Relaxed structures from a DFT study of these cases:
- Re on Ni's site in NiAl (Pm-3m)
- Re on Al's site in NiAl (Pm-3m)

They can include metastable forms and reference structures, such as a clean host or a free molecule. Learned potentials proposed many of the starting structures, and made any amorphous part.

A periodic cell (Al108Ni107Re), relaxed in r2SCAN:
216
Lattice="8.5921 8.5921 8.5921 -8.5921 8.5921 -8.5921 -8.5921 -8.5921 8.5921" pbc="T T T"
Al -7.131 7.131 -7.131
Ni -8.592 5.702 -5.702
Ni -5.724 5.724 -5.724
Ni -5.702 8.592 -5.702
Al -10.028 4.288 -4.288
Al -7.156 4.288 -4.288
Al -4.296 4.296 -4.296
Al -7.155 7.155 -4.292
Al -4.288 7.156 -4.288
Al -4.288 10.028 -4.288
Ni -11.455 2.862 -2.862
Ni -8.592 2.859 -2.859
Ni -5.729 2.862 -2.862
Ni -2.868 2.868 -2.868
Ni -8.592 5.723 -2.862
Ni -5.73 5.73 -2.863
Ni -2.862 5.729 -2.862
Ni -5.723 8.592 -2.862
Ni -2.859 8.592 -2.859
Ni -2.862 11.455 -2.862
Al -1.461 1.461 -1.461
Al -12.884 1.437 -1.437
Al -10.027 1.428 -1.428
Al -7.157 1.428 -1.428
Al -4.3 1.437 -1.437
Al -10.023 4.296 -1.43
Al -7.162 4.296 -1.43
Al -4.304 4.304 -1.436
Al -1.437 4.3 -1.437
Al -7.164 7.164 -1.435
Al -4.296 7.162 -1.43
Al -1.428 7.157 -1.428
Al -4.296 10.023 -1.43
Al -1.428 10.027 -1.428
Al -1.437 12.884 -1.437
Ni -14.3 0 0
Ni -11.495 0 0
Ni -8.592 0 0
Ni -5.689 0 0
Ni -2.884 0 0
Re 0 0 0
Ni -11.454 2.869 0
Ni -8.592 2.86 0
Ni -5.73 2.869 0
Ni -2.89 2.89 0
Ni 0 2.884 0
Ni -8.592 5.732 0
Ni -5.733 5.733 0
Ni -2.869 5.73 0
Ni 0 5.689 0
Ni -5.732 8.592 0
Ni -2.86 8.592 0
Ni 0 8.592 0
Ni -2.869 11.454 0
Ni 0 11.495 0
Ni 0 14.3 0
Al -12.884 -1.437 1.437
Al -10.027 -1.428 1.428
Al -7.157 -1.428 1.428
Al -4.3 -1.437 1.437
Al -12.884 1.437 1.437
Al -10.027 1.428 1.428
Al -7.157 1.428 1.428
Al -4.3 1.437 1.437
Al -10.023 4.296 1.43
Al -7.162 4.296 1.43
Al -4.304 4.304 1.436
Al -1.437 4.3 1.437
Al 1.437 4.3 1.437
Al -7.164 7.164 1.435
Al -4.296 7.162 1.43
Al -1.428 7.157 1.428
Al 1.428 7.157 1.428
Al -4.296 10.023 1.43
Al -1.428 10.027 1.428
Al 1.428 10.027 1.428
Al -1.437 12.884 1.437
Al 1.437 12.884 1.437
Al -1.461 -1.461 1.461
Al -1.461 1.461 1.461
Al 1.461 1.461 1.461
Ni -11.455 -2.862 2.862
Ni -8.592 -2.859 2.859
Ni -5.729 -2.862 2.862
Ni -2.868 -2.868 2.868
Ni -11.454 0 2.869
Ni -8.592 0 2.86
Ni -5.73 0 2.869
Ni -2.89 0 2.89
Ni 0 0 2.884
Ni -11.455 2.862 2.862
Ni -8.592 2.859 2.859
Ni -5.729 2.862 2.862
Ni -2.868 2.868 2.868
Ni 0 2.89 2.89
Ni 2.868 2.868 2.868
Ni -8.592 5.723 2.862
Ni -5.73 5.73 2.863
Ni -2.862 5.729 2.862
Ni 0 5.73 2.869
Ni 2.862 5.729 2.862
Ni -5.723 8.592 2.862
Ni -2.859 8.592 2.859
Ni 0 8.592 2.86
Ni 2.859 8.592 2.859
Ni -2.862 11.455 2.862
Ni 0 11.454 2.869
Ni 2.862 11.455 2.862
Al -10.028 -4.288 4.288
Al -7.156 -4.288 4.288
Al -4.296 -4.296 4.296
Al -10.023 -1.43 4.296
Al -7.162 -1.43 4.296
Al -4.304 -1.436 4.304
Al -1.437 -1.437 4.3
Al -10.023 1.43 4.296
Al -7.162 1.43 4.296
Al -4.304 1.436 4.304
Al -1.437 1.437 4.3
Al 1.437 1.437 4.3
Al -10.028 4.288 4.288
Al -7.156 4.288 4.288
Al -4.296 4.296 4.296
Al -1.436 4.304 4.304
Al 1.436 4.304 4.304
Al 4.296 4.296 4.296
Al -7.155 7.155 4.292
Al -4.288 7.156 4.288
Al -1.43 7.162 4.296
Al 1.43 7.162 4.296
Al 4.288 7.156 4.288
Al -4.288 10.028 4.288
Al -1.43 10.023 4.296
Al 1.43 10.023 4.296
Al 4.288 10.028 4.288
Ni -8.592 -5.702 5.702
Ni -5.724 -5.724 5.724
Ni -8.592 -2.862 5.723
Ni -5.73 -2.863 5.73
Ni -2.862 -2.862 5.729
Ni -8.592 0 5.732
Ni -5.733 0 5.733
Ni -2.869 0 5.73
Ni 0 0 5.689
Ni -8.592 2.862 5.723
Ni -5.73 2.863 5.73
Ni -2.862 2.862 5.729
Ni 0 2.869 5.73
Ni 2.862 2.862 5.729
Ni -8.592 5.702 5.702
Ni -5.724 5.724 5.724
Ni -2.863 5.73 5.73
Ni 0 5.733 5.733
Ni 2.863 5.73 5.73
Ni 5.724 5.724 5.724
Ni -5.702 8.592 5.702
Ni -2.862 8.592 5.723
Ni 0 8.592 5.732
Ni 2.862 8.592 5.723
Ni 5.702 8.592 5.702
Al -7.131 -7.131 7.131
Al -7.131 7.131 7.131
Al 7.131 7.131 7.131
Al -7.155 -4.292 7.155
Al -4.288 -4.288 7.156
Al -7.164 -1.435 7.164
Al -4.296 -1.43 7.162
Al -1.428 -1.428 7.157
Al -7.164 1.435 7.164
Al -4.296 1.43 7.162
Al -1.428 1.428 7.157
Al 1.428 1.428 7.157
Al -7.155 4.292 7.155
Al -4.288 4.288 7.156
Al -1.43 4.296 7.162
Al 1.43 4.296 7.162
Al 4.288 4.288 7.156
Al -4.292 7.155 7.155
Al -1.435 7.164 7.164
Al 1.435 7.164 7.164
Al 4.292 7.155 7.155
Ni -5.702 -5.702 8.592
Ni -5.723 -2.862 8.592
Ni -2.859 -2.859 8.592
Ni -5.732 0 8.592
Ni -2.86 0 8.592
Ni 0 0 8.592
Ni -5.723 2.862 8.592
Ni -2.859 2.859 8.592
Ni 0 2.86 8.592
Ni 2.859 2.859 8.592
Ni -5.702 5.702 8.592
Ni -2.862 5.723 8.592
Ni 0 5.732 8.592
Ni 2.862 5.723 8.592
Ni 5.702 5.702 8.592
Al -4.288 -4.288 10.028
Al -4.296 -1.43 10.023
Al -1.428 -1.428 10.027
Al -4.296 1.43 10.023
Al -1.428 1.428 10.027
Al 1.428 1.428 10.027
Al -4.288 4.288 10.028
Al -1.43 4.296 10.023
Al 1.43 4.296 10.023
Al 4.288 4.288 10.028
Ni -2.862 -2.862 11.455
Ni -2.869 0 11.454
Ni 0 0 11.495
Ni -2.862 2.862 11.455
Ni 0 2.869 11.454
Ni 2.862 2.862 11.455
Al -1.437 -1.437 12.884
Al -1.437 1.437 12.884
Al 1.437 1.437 12.884
Ni 0 0 14.3

A periodic cell (Al107Ni108Re, net moment 1.3 μB), relaxed in r2SCAN:
216
Lattice="8.5921 8.5921 8.5921 -8.5921 8.5921 -8.5921 -8.5921 -8.5921 8.5921" pbc="T T T"
Al -7.16 7.171 -7.16
Ni -5.715 8.579 -5.715
Al -10.022 4.296 -4.298
Al -4.298 4.296 -4.298
Al -7.16 7.15 -4.286
Al -4.292 7.156 -4.292
Al -4.286 10.024 -4.286
Ni -8.593 2.865 -2.864
Ni -5.727 2.865 -2.864
Ni -8.595 5.722 -2.858
Ni -5.726 5.722 -2.858
Ni -2.864 5.728 -2.864
Ni -5.729 8.593 -2.859
Ni -2.858 8.59 -2.858
Ni -2.858 11.459 -2.858
Al -10.022 1.432 -1.432
Al -4.298 1.432 -1.432
Al -10.024 4.294 -1.43
Al -7.16 4.295 -1.43
Al -4.296 4.294 -1.43
Al -1.436 4.3 -1.436
Al -7.16 7.16 -1.43
Al -4.298 7.162 -1.432
Al -1.43 7.16 -1.43
Al -4.296 10.024 -1.43
Al -1.43 10.024 -1.43
Al -1.43 12.888 -1.43
Ni -11.451 0.001 0.001
Ni -8.59 0.001 0.001
Ni -5.73 0.001 0.001
Ni -2.869 0.001 0.001
Ni -11.451 2.863 0.001
Ni -8.59 2.863 0.001
Ni -5.73 2.863 0.001
Ni -2.869 2.863 0.001
Ni -0.013 2.877 -0.013
Ni -8.593 5.728 -0.001
Ni -5.727 5.728 -0.001
Ni -2.87 5.734 -0.002
Ni 0.001 5.733 0.001
Ni -5.729 8.593 0.002
Ni -2.864 8.591 -0.001
Ni 0.001 8.594 0.001
Ni -2.864 11.457 -0.001
Ni 0.001 11.454 0.001
Ni 0.001 14.315 0.001
Al -10.022 -1.432 1.432
Al -4.298 -1.432 1.432
Al -12.899 1.432 1.432
Al -10.025 1.432 1.432
Al -7.16 1.432 1.432
Al -4.295 1.432 1.432
Al -1.421 1.432 1.432
Re 1.432 1.432 1.432
Al -10.022 4.296 1.432
Al -7.16 4.298 1.432
Al -4.298 4.296 1.432
Al -1.442 4.306 1.432
Al 1.432 4.285 1.432
Al -7.16 7.158 1.432
Al -4.298 7.162 1.432
Al -1.432 7.162 1.432
Al 1.432 7.159 1.432
Al -4.294 10.024 1.432
Al -1.434 10.024 1.432
Al 1.432 10.024 1.432
Al -1.432 12.886 1.432
Al 1.432 12.889 1.432
Ni -8.593 -2.864 2.865
Ni -5.727 -2.864 2.865
Ni -11.451 0.001 2.863
Ni -8.59 0.001 2.863
Ni -5.73 0.001 2.863
Ni -2.869 0.001 2.863
Ni -0.013 -0.013 2.877
Ni -11.451 2.863 2.863
Ni -8.59 2.863 2.863
Ni -5.73 2.863 2.863
Ni -2.869 2.863 2.863
Ni -0.013 2.877 2.877
Ni 2.877 2.877 2.877
Ni -8.593 5.728 2.865
Ni -5.727 5.728 2.865
Ni -2.87 5.734 2.867
Ni 0.001 5.733 2.863
Ni 2.863 5.733 2.863
Ni -5.729 8.593 2.862
Ni -2.864 8.591 2.865
Ni 0.001 8.594 2.863
Ni 2.863 8.594 2.863
Ni -2.864 11.457 2.865
Ni 0.001 11.454 2.863
Ni 2.863 11.454 2.863
Ni 0.001 14.315 2.863
Ni 2.863 14.315 2.863
Al -10.022 -4.298 4.296
Al -4.298 -4.298 4.296
Al -10.024 -1.43 4.294
Al -7.16 -1.43 4.295
Al -4.296 -1.43 4.294
Al -1.436 -1.436 4.3
Al -10.022 1.432 4.296
Al -7.16 1.432 4.298
Al -4.298 1.432 4.296
Al -1.442 1.432 4.306
Al 1.432 1.432 4.285
Al -10.024 4.294 4.294
Al -7.16 4.295 4.295
Al -4.296 4.294 4.294
Al -1.436 4.3 4.3
Al 1.432 4.306 4.306
Al 4.3 4.3 4.3
Al -7.16 7.16 4.294
Al -4.298 7.162 4.296
Al -1.43 7.16 4.294
Al 1.432 7.162 4.296
Al 4.294 7.16 4.294
Al -4.296 10.024 4.294
Al -1.43 10.024 4.295
Al 1.432 10.024 4.298
Al 4.295 10.024 4.295
Al 1.432 12.886 4.296
Ni -8.595 -2.858 5.722
Ni -5.726 -2.858 5.722
Ni -2.864 -2.864 5.728
Ni -8.593 -0.001 5.728
Ni -5.727 -0.001 5.728
Ni -2.87 -0.002 5.734
Ni 0.001 0.001 5.733
Ni -8.593 2.865 5.728
Ni -5.727 2.865 5.728
Ni -2.87 2.867 5.734
Ni 0.001 2.863 5.733
Ni 2.863 2.863 5.733
Ni -8.595 5.722 5.722
Ni -5.726 5.722 5.722
Ni -2.864 5.728 5.728
Ni -0.002 5.734 5.734
Ni 2.867 5.734 5.734
Ni 5.728 5.728 5.728
Ni -5.729 8.593 5.723
Ni -2.858 8.59 5.722
Ni -0.001 8.591 5.728
Ni 2.865 8.591 5.728
Ni 5.722 8.59 5.722
Ni -2.858 11.459 5.722
Ni 5.722 11.459 5.722
Al -7.16 -7.16 7.171
Al -7.16 -4.286 7.15
Al -4.292 -4.292 7.156
Al -7.16 -1.43 7.16
Al -4.298 -1.432 7.162
Al -1.43 -1.43 7.16
Al -7.16 1.432 7.158
Al -4.298 1.432 7.162
Al -1.432 1.432 7.162
Al 1.432 1.432 7.159
Al -7.16 4.294 7.16
Al -4.298 4.296 7.162
Al -1.43 4.294 7.16
Al 1.432 4.296 7.162
Al 4.294 4.294 7.16
Al -7.16 7.15 7.15
Al -4.292 7.156 7.156
Al -1.432 7.162 7.162
Al 1.432 7.162 7.162
Al 4.296 7.162 7.162
Al 7.156 7.156 7.156
Al -4.286 10.024 7.15
Al 1.432 10.024 7.158
Al 7.15 10.024 7.15
Ni -5.715 -5.715 8.579
Ni -5.729 -2.859 8.593
Ni -2.858 -2.858 8.59
Ni -5.729 0.002 8.593
Ni -2.864 -0.001 8.591
Ni 0.001 0.001 8.594
Ni -5.729 2.862 8.593
Ni -2.864 2.865 8.591
Ni 0.001 2.863 8.594
Ni 2.863 2.863 8.594
Ni -5.729 5.723 8.593
Ni -2.858 5.722 8.59
Ni -0.001 5.728 8.591
Ni 2.865 5.728 8.591
Ni 5.722 5.722 8.59
Ni -5.715 8.579 8.579
Ni 8.579 8.579 8.579
Al -4.286 -4.286 10.024
Al -4.296 -1.43 10.024
Al -1.43 -1.43 10.024
Al -4.294 1.432 10.024
Al -1.434 1.432 10.024
Al 1.432 1.432 10.024
Al -4.296 4.294 10.024
Al -1.43 4.295 10.024
Al 1.432 4.298 10.024
Al 4.295 4.295 10.024
Al -4.286 7.15 10.024
Al 1.432 7.158 10.024
Al 7.15 7.15 10.024
Ni -2.858 -2.858 11.459
Ni -2.864 -0.001 11.457
Ni 0.001 0.001 11.454
Ni -2.864 2.865 11.457
Ni 0.001 2.863 11.454
Ni 2.863 2.863 11.454
Ni -2.858 5.722 11.459
Ni 5.722 5.722 11.459
Al -1.43 -1.43 12.888
Al -1.432 1.432 12.886
Al 1.432 1.432 12.889
Al 1.432 4.296 12.886
Ni 0.001 0.001 14.315
Ni 0.001 2.863 14.315
Ni 2.863 2.863 14.315
